Relaxed structures from a DFT study of interstitial F at the Lomer edge dislocation in Si (Fd-3m)

They can include metastable forms and reference structures, such as a clean host or a free molecule. Learned potentials proposed many of the starting structures, and made any amorphous part.

The defect in the dipole's cell (FSi560, charge -1), relaxed in r2SCAN:
561
Lattice="19.118 -19.3038 -1.9265 19.1181 19.3038 1.9234 0 0 15.3992" pbc="T T T"
Si 19.202 -17.248 -0.001
Si 21.22 -15.866 -0.002
Si 17.393 -15.841 -0.002
Si 15.898 -11.677 -0.001
Si 19.633 -11.738 -0.002
Si 23.475 -11.735 -0.003
Si 12.123 -11.56 -0.002
Si 25.456 -10.371 -0.003
Si 10.191 -10.294 -0.001
Si 14.049 -10.295 -0.002
Si 17.788 -10.316 -0.002
Si 21.559 -10.346 -0.003
Si 8.278 -6.472 -0.001
Si 12.122 -6.471 -0.001
Si 15.836 -6.305 -0.001
Si 19.543 -6.192 -0.003
Si 23.404 -6.171 -0.003
Si 27.36 -6.053 -0.003
Si 31.29 -6.057 -0.002
Si 10.2 -5.238 -0.001
Si 6.494 -5.023 -0.001
Si 13.906 -5.02 -0.001
Si 17.591 -4.81 -0.002
Si 21.409 -4.801 -0.003
Si 25.304 -4.751 -0.003
Si 33.341 -4.742 -0.002
Si 29.334 -4.607 -0.002
Si 9.008 -1.246 -0.002
Si 11.388 -1.242 -0.001
Si 5.416 -0.765 0
Si 14.968 -0.765 -0.002
Si 27.153 -0.779 -0.002
Si 1.546 -0.709 0
Si 18.792 -0.717 -0.002
Si 22.539 -0.72 -0.002
Si 35.913 -0.667 -0.003
Si 31.976 -0.553 -0.003
F 25.514 -0.018 -0.001
Si 18.853 -18.592 1.923
Si 17.583 -14.484 1.923
Si 21.399 -14.496 1.923
Si 19.536 -13.106 1.923
Si 23.402 -13.137 1.922
Si 15.832 -12.987 1.926
Si 10.195 -9.012 1.924
Si 14.054 -9.009 1.923
Si 17.79 -8.979 1.923
Si 21.56 -8.955 1.922
Si 25.454 -8.936 1.922
Si 29.314 -8.931 1.923
Si 8.263 -7.747 1.924
Si 12.129 -7.747 1.924
Si 15.899 -7.621 1.923
Si 19.638 -7.56 1.922
Si 23.481 -7.571 1.922
Si 27.384 -7.491 1.925
Si 10.202 -3.992 1.924
Si 6.589 -3.722 1.925
Si 13.816 -3.718 1.924
Si 17.4 -3.456 1.923
Si 21.223 -3.433 1.922
Si 25.177 -3.343 1.911
Si 33.474 -3.346 1.924
Si 29.375 -3.176 1.946
Si 8.511 -2.479 1.924
Si 11.891 -2.476 1.924
Si 4.991 -2.099 1.925
Si 15.415 -2.095 1.922
Si 19.211 -2.049 1.923
Si 23.068 -2.017 1.929
Si 35.576 -2.02 1.922
Si 31.585 -1.9 1.929
Si 7.945 1.895 1.924
Si 12.442 1.897 1.925
Si 3.943 2.021 1.924
Si 16.42 2.033 1.927
Si 20.252 2.076 1.939
Si 34.523 2.101 1.923
Si 27.606 2.438 1.928
Si 31.011 2.499 1.942
Si 10.197 3.111 1.925
Si 6.049 3.341 1.923
Si 14.331 3.349 1.925
Si 18.256 3.451 1.93
Si 22.021 3.532 1.947
Si 25.689 3.709 1.908
Si 32.935 3.736 1.929
Si 29.288 3.976 1.919
Si 8.26 7.481 1.924
Si 12.126 7.483 1.925
Si 16.024 7.575 1.925
Si 19.857 7.581 1.929
Si 23.604 7.626 1.925
Si 27.375 7.747 1.923
Si 10.196 8.924 1.924
Si 14.052 8.934 1.924
Si 17.938 8.969 1.926
Si 21.714 8.988 1.924
Si 25.451 9.01 1.923
Si 23.683 12.995 1.923
Si 16.112 13.137 1.924
Si 19.978 13.11 1.924
Si 18.114 14.498 1.924
Si 21.93 14.488 1.923
Si 27.164 -2 1.996
Si 23.988 2.194 2.008
Si 19.202 -17.248 3.848
Si 21.22 -15.867 3.847
Si 17.393 -15.841 3.848
Si 19.634 -11.738 3.848
Si 23.476 -11.734 3.847
Si 12.123 -11.561 3.846
Si 25.455 -10.371 3.848
Si 14.048 -10.296 3.847
Si 17.789 -10.315 3.849
Si 21.559 -10.345 3.847
Si 8.278 -6.472 3.849
Si 12.121 -6.471 3.849
Si 15.835 -6.307 3.848
Si 19.542 -6.193 3.846
Si 23.404 -6.168 3.844
Si 27.354 -6.047 3.848
Si 10.2 -5.238 3.849
Si 6.494 -5.023 3.849
Si 13.905 -5.021 3.849
Si 17.59 -4.812 3.848
Si 21.406 -4.801 3.848
Si 25.297 -4.738 3.847
Si 9.011 -1.244 3.848
Si 11.394 -1.241 3.849
Si 5.416 -0.765 3.85
Si 14.987 -0.763 3.848
Si 1.544 -0.709 3.85
Si 18.844 -0.712 3.849
Si 35.908 -0.666 3.847
Si 26.669 -0.559 3.846
Si 7.552 0.544 3.849
Si 12.85 0.551 3.849
Si 3.608 0.668 3.849
Si 16.785 0.685 3.849
Si 24.501 0.759 3.85
Si 34.101 0.768 3.848
Si 10.195 4.573 3.849
Si 6.175 4.74 3.849
Si 25.601 5.011 3.842
Si 29.3 5.23 3.844
Si 8.236 6.036 3.849
Si 12.152 6.041 3.85
Si 23.67 6.306 3.846
Si 27.381 6.468 3.847
Si 31.225 6.465 3.844
Si 21.721 10.323 3.85
Si 25.456 10.294 3.848
Si 19.875 11.744 3.849
Si 23.612 11.682 3.848
Si 22.122 15.844 3.848
Si 18.298 15.868 3.849
Si 20.313 17.252 3.848
Si 15.899 -11.675 3.851
Si 31.288 -6.057 3.857
Si 33.338 -4.741 3.851
Si 29.335 -4.609 3.872
Si 22.699 -0.679 3.853
Si 31.967 -0.545 3.852
Si 20.642 0.724 3.852
Si 28.125 1.229 3.858
Si 30.507 1.242 3.85
Si 14.207 4.745 3.851
Si 18.086 4.816 3.856
Si 21.88 4.855 3.878
Si 33.022 5.032 3.854
Si 16.094 6.178 3.852
Si 19.936 6.224 3.86
Si 14.057 10.366 3.851
Si 17.947 10.356 3.852
Si 16.031 11.739 3.851
Si 12.136 11.811 3.853
Si 18.852 -18.592 5.773
Si 17.583 -14.484 5.773
Si 21.399 -14.496 5.772
Si 19.536 -13.105 5.772
Si 23.402 -13.137 5.772
Si 15.828 -12.992 5.773
Si 10.195 -9.014 5.774
Si 14.052 -9.011 5.773
Si 17.791 -8.978 5.773
Si 21.56 -8.953 5.771
Si 25.453 -8.936 5.772
Si 29.312 -8.929 5.773
Si 8.264 -7.748 5.774
Si 12.128 -7.748 5.774
Si 15.897 -7.622 5.773
Si 19.639 -7.559 5.772
Si 23.481 -7.568 5.771
Si 27.38 -7.488 5.774
Si 10.202 -3.992 5.774
Si 6.589 -3.721 5.774
Si 13.816 -3.718 5.774
Si 17.4 -3.457 5.772
Si 21.218 -3.434 5.773
Si 25.16 -3.344 5.773
Si 33.463 -3.34 5.774
Si 29.314 -3.115 5.775
Si 8.512 -2.477 5.773
Si 11.891 -2.477 5.774
Si 4.991 -2.099 5.774
Si 15.417 -2.097 5.773
Si 19.212 -2.054 5.773
Si 23.066 -2.03 5.774
Si 35.57 -2.02 5.772
Si 27.059 -1.906 5.776
Si 31.566 -1.896 5.775
Si 7.946 1.895 5.774
Si 12.449 1.897 5.774
Si 3.943 2.021 5.774
Si 16.436 2.03 5.774
Si 20.282 2.062 5.777
Si 24.08 2.102 5.775
Si 34.523 2.102 5.772
Si 27.614 2.472 5.776
Si 30.998 2.479 5.775
Si 10.2 3.11 5.774
Si 6.05 3.341 5.773
Si 14.341 3.346 5.774
Si 18.278 3.441 5.775
Si 22.094 3.463 5.775
Si 25.689 3.714 5.771
Si 32.923 3.722 5.773
Si 29.303 3.987 5.772
Si 8.26 7.481 5.774
Si 12.126 7.482 5.775
Si 16.026 7.575 5.777
Si 19.858 7.581 5.783
Si 23.609 7.621 5.773
Si 27.375 7.744 5.773
Si 10.196 8.924 5.775
Si 14.052 8.934 5.777
Si 17.938 8.969 5.778
Si 21.718 8.984 5.773
Si 25.452 9.009 5.773
Si 29.309 9.008 5.771
Si 23.683 12.995 5.773
Si 16.11 13.14 5.775
Si 19.978 13.11 5.775
Si 18.114 14.499 5.774
Si 21.93 14.488 5.773
Si 19.202 -17.248 7.698
Si 21.22 -15.867 7.697
Si 17.393 -15.84 7.697
Si 15.899 -11.675 7.696
Si 19.634 -11.737 7.697
Si 23.475 -11.734 7.697
Si 12.123 -11.561 7.701
Si 25.455 -10.37 7.697
Si 14.049 -10.296 7.699
Si 17.79 -10.315 7.697
Si 21.56 -10.344 7.697
Si 8.278 -6.472 7.699
Si 12.121 -6.471 7.698
Si 15.835 -6.307 7.698
Si 19.542 -6.193 7.697
Si 23.402 -6.17 7.696
Si 27.351 -6.043 7.697
Si 31.274 -6.042 7.697
Si 10.199 -5.238 7.699
Si 6.494 -5.022 7.699
Si 13.905 -5.021 7.698
Si 17.59 -4.813 7.697
Si 21.405 -4.802 7.697
Si 25.294 -4.744 7.697
Si 33.333 -4.739 7.697
Si 29.313 -4.58 7.697
Si 9.012 -1.244 7.698
Si 11.395 -1.241 7.699
Si 5.416 -0.765 7.699
Si 14.989 -0.764 7.698
Si 1.544 -0.709 7.699
Si 18.849 -0.713 7.698
Si 22.71 -0.681 7.697
Si 35.906 -0.666 7.697
Si 26.652 -0.553 7.697
Si 31.961 -0.543 7.697
Si 7.552 0.544 7.699
Si 12.852 0.549 7.699
Si 3.608 0.668 7.699
Si 16.789 0.682 7.698
Si 20.651 0.718 7.698
Si 24.51 0.765 7.698
Si 34.098 0.767 7.696
Si 28.115 1.233 7.697
Si 30.499 1.242 7.698
Si 10.196 4.573 7.699
Si 6.175 4.739 7.698
Si 14.212 4.743 7.699
Si 18.097 4.81 7.699
Si 21.909 4.819 7.699
Si 25.598 5.018 7.697
Si 33.017 5.025 7.697
Si 29.306 5.235 7.697
Si 8.237 6.035 7.699
Si 12.155 6.039 7.699
Si 16.101 6.173 7.699
Si 19.957 6.203 7.699
Si 23.669 6.306 7.698
Si 27.383 6.467 7.697
Si 31.229 6.469 7.697
Si 21.724 10.32 7.698
Si 25.457 10.295 7.698
Si 14.056 10.366 7.702
Si 17.945 10.36 7.699
Si 16.029 11.742 7.7
Si 19.877 11.742 7.699
Si 23.613 11.682 7.698
Si 12.135 11.81 7.706
Si 22.121 15.845 7.698
Si 18.294 15.87 7.699
Si 20.311 17.252 7.698
Si 18.853 -18.592 9.622
Si 17.583 -14.484 9.622
Si 21.399 -14.496 9.622
Si 19.536 -13.105 9.622
Si 23.402 -13.137 9.621
Si 15.832 -12.987 9.62
Si 10.195 -9.012 9.623
Si 14.053 -9.009 9.624
Si 17.79 -8.98 9.623
Si 21.56 -8.954 9.623
Si 25.453 -8.936 9.621
Si 29.312 -8.93 9.621
Si 8.263 -7.747 9.624
Si 12.129 -7.747 9.623
Si 15.899 -7.621 9.623
Si 19.638 -7.56 9.622
Si 23.481 -7.569 9.622
Si 27.38 -7.488 9.62
Si 10.202 -3.991 9.623
Si 6.589 -3.721 9.623
Si 13.816 -3.718 9.623
Si 17.4 -3.457 9.622
Si 21.218 -3.434 9.621
Si 25.16 -3.344 9.62
Si 33.463 -3.341 9.621
Si 29.314 -3.116 9.62
Si 8.512 -2.477 9.623
Si 11.891 -2.477 9.624
Si 4.991 -2.099 9.624
Si 15.417 -2.097 9.623
Si 19.212 -2.054 9.623
Si 23.066 -2.03 9.621
Si 35.57 -2.02 9.621
Si 27.059 -1.906 9.618
Si 31.566 -1.896 9.62
Si 7.946 1.895 9.623
Si 12.449 1.896 9.623
Si 3.943 2.021 9.624
Si 16.436 2.029 9.622
Si 20.283 2.062 9.619
Si 24.081 2.102 9.621
Si 34.523 2.102 9.62
Si 27.614 2.472 9.618
Si 30.998 2.479 9.62
Si 10.2 3.11 9.623
Si 6.05 3.341 9.623
Si 14.341 3.346 9.624
Si 18.278 3.441 9.623
Si 22.094 3.463 9.622
Si 25.689 3.714 9.623
Si 32.923 3.722 9.621
Si 29.303 3.987 9.623
Si 8.259 7.481 9.623
Si 12.126 7.483 9.623
Si 16.027 7.573 9.622
Si 19.858 7.581 9.614
Si 23.609 7.62 9.623
Si 27.375 7.744 9.622
Si 10.194 8.924 9.623
Si 14.054 8.931 9.623
Si 17.939 8.969 9.62
Si 21.718 8.983 9.623
Si 25.452 9.009 9.622
Si 29.309 9.008 9.623
Si 23.683 12.996 9.622
Si 16.107 13.142 9.624
Si 19.976 13.111 9.623
Si 18.111 14.499 9.623
Si 21.929 14.489 9.623
Si 19.202 -17.248 11.547
Si 21.22 -15.866 11.547
Si 17.393 -15.841 11.547
Si 15.898 -11.677 11.548
Si 19.633 -11.738 11.547
Si 23.475 -11.735 11.546
Si 12.123 -11.559 11.549
Si 25.455 -10.371 11.546
Si 10.191 -10.294 11.549
Si 14.049 -10.295 11.549
Si 17.789 -10.316 11.548
Si 21.559 -10.346 11.546
Si 8.278 -6.472 11.549
Si 12.122 -6.471 11.548
Si 15.836 -6.306 11.548
Si 19.542 -6.193 11.547
Si 23.404 -6.168 11.549
Si 31.289 -6.057 11.537
Si 27.354 -6.047 11.546
Si 10.199 -5.238 11.548
Si 6.494 -5.023 11.548
Si 13.905 -5.021 11.548
Si 17.591 -4.812 11.547
Si 21.406 -4.802 11.546
Si 25.298 -4.738 11.547
Si 33.339 -4.742 11.544
Si 29.335 -4.609 11.523
Si 9.011 -1.244 11.548
Si 11.394 -1.241 11.548
Si 5.416 -0.765 11.549
Si 14.987 -0.763 11.547
Si 1.544 -0.709 11.549
Si 18.844 -0.712 11.547
Si 22.699 -0.679 11.542
Si 35.908 -0.666 11.546
Si 26.669 -0.559 11.548
Si 31.967 -0.545 11.542
Si 7.552 0.544 11.548
Si 12.85 0.55 11.548
Si 3.608 0.668 11.549
Si 16.785 0.685 11.548
Si 20.642 0.724 11.545
Si 24.502 0.759 11.546
Si 34.101 0.768 11.544
Si 28.125 1.229 11.535
Si 30.507 1.242 11.545
Si 10.194 4.573 11.548
Si 6.175 4.739 11.548
Si 14.207 4.745 11.547
Si 18.087 4.815 11.542
Si 21.88 4.855 11.519
Si 33.022 5.032 11.54
Si 8.236 6.036 11.548
Si 12.152 6.04 11.547
Si 16.095 6.177 11.547
Si 19.937 6.224 11.537
Si 23.67 6.305 11.549
Si 27.381 6.468 11.548
Si 31.225 6.465 11.55
Si 21.721 10.323 11.546
Si 25.456 10.294 11.547
Si 14.057 10.365 11.545
Si 17.947 10.356 11.546
Si 16.03 11.739 11.547
Si 19.875 11.744 11.547
Si 23.612 11.682 11.547
Si 12.136 11.809 11.541
Si 22.121 15.845 11.548
Si 18.294 15.869 11.548
Si 20.311 17.252 11.547
Si 25.601 5.011 11.552
Si 29.3 5.23 11.55
Si 29.375 -3.176 13.449
Si 27.163 -1.999 13.398
Si 23.988 2.194 13.387
Si 18.855 -18.592 13.472
Si 17.582 -14.484 13.472
Si 21.399 -14.496 13.472
Si 19.535 -13.106 13.472
Si 23.401 -13.137 13.471
Si 15.829 -12.989 13.473
Si 10.195 -9.012 13.473
Si 14.054 -9.009 13.473
Si 17.791 -8.979 13.473
Si 21.56 -8.955 13.472
Si 25.454 -8.937 13.471
Si 29.314 -8.932 13.47
Si 8.263 -7.747 13.474
Si 12.129 -7.747 13.473
Si 15.899 -7.62 13.473
Si 19.639 -7.56 13.472
Si 23.481 -7.571 13.471
Si 27.384 -7.491 13.469
Si 10.202 -3.992 13.473
Si 6.588 -3.722 13.473
Si 13.816 -3.718 13.473
Si 17.4 -3.455 13.471
Si 21.223 -3.433 13.471
Si 25.177 -3.343 13.482
Si 33.475 -3.347 13.471
Si 8.511 -2.479 13.472
Si 11.891 -2.476 13.474
Si 4.991 -2.099 13.474
Si 15.415 -2.095 13.473
Si 19.211 -2.049 13.472
Si 23.068 -2.017 13.466
Si 35.576 -2.02 13.471
Si 31.585 -1.9 13.465
Si 7.945 1.894 13.473
Si 12.442 1.897 13.472
Si 3.943 2.022 13.473
Si 16.42 2.033 13.47
Si 20.252 2.076 13.457
Si 34.523 2.101 13.47
Si 27.606 2.438 13.466
Si 31.011 2.499 13.453
Si 10.197 3.111 13.472
Si 6.049 3.341 13.473
Si 14.332 3.349 13.473
Si 18.256 3.451 13.469
Si 22.021 3.531 13.45
Si 25.689 3.709 13.487
Si 32.935 3.736 13.465
Si 29.288 3.976 13.476
Si 8.26 7.481 13.473
Si 12.126 7.482 13.472
Si 16.025 7.574 13.472
Si 19.857 7.581 13.468
Si 23.604 7.626 13.47
Si 27.375 7.747 13.472
Si 10.196 8.924 13.472
Si 14.052 8.933 13.472
Si 17.938 8.969 13.471
Si 21.714 8.988 13.471
Si 25.451 9.01 13.472
Si 23.683 12.995 13.472
Si 16.111 13.138 13.472
Si 19.977 13.11 13.473
Si 18.113 14.498 13.472
Si 21.93 14.488 13.472
Si 7.551 0.544 15.398
Si 12.839 0.552 15.398
Si 3.609 0.668 15.399
Si 16.755 0.689 15.398
Si 20.553 0.752 15.398
Si 34.107 0.766 15.396
Si 23.992 1.019 15.397
Si 28.223 1.251 15.397
Si 30.581 1.282 15.397
Si 10.194 4.573 15.398
Si 6.175 4.74 15.398
Si 14.206 4.745 15.399
Si 18.087 4.815 15.399
Si 21.881 4.854 15.398
Si 25.591 5.028 15.397
Si 33.018 5.029 15.397
Si 29.301 5.23 15.397
Si 8.236 6.036 15.398
Si 12.152 6.041 15.398
Si 16.094 6.178 15.399
Si 19.935 6.225 15.398
Si 23.661 6.316 15.397
Si 27.383 6.471 15.397
Si 31.225 6.466 15.396
Si 21.72 10.322 15.397
Si 25.455 10.295 15.397
Si 14.057 10.366 15.397
Si 17.947 10.355 15.398
Si 16.031 11.739 15.398
Si 19.875 11.743 15.398
Si 23.611 11.682 15.397
Si 12.136 11.811 15.394
Si 22.122 15.844 15.398
Si 18.298 15.868 15.398
Si 20.313 17.251 15.397
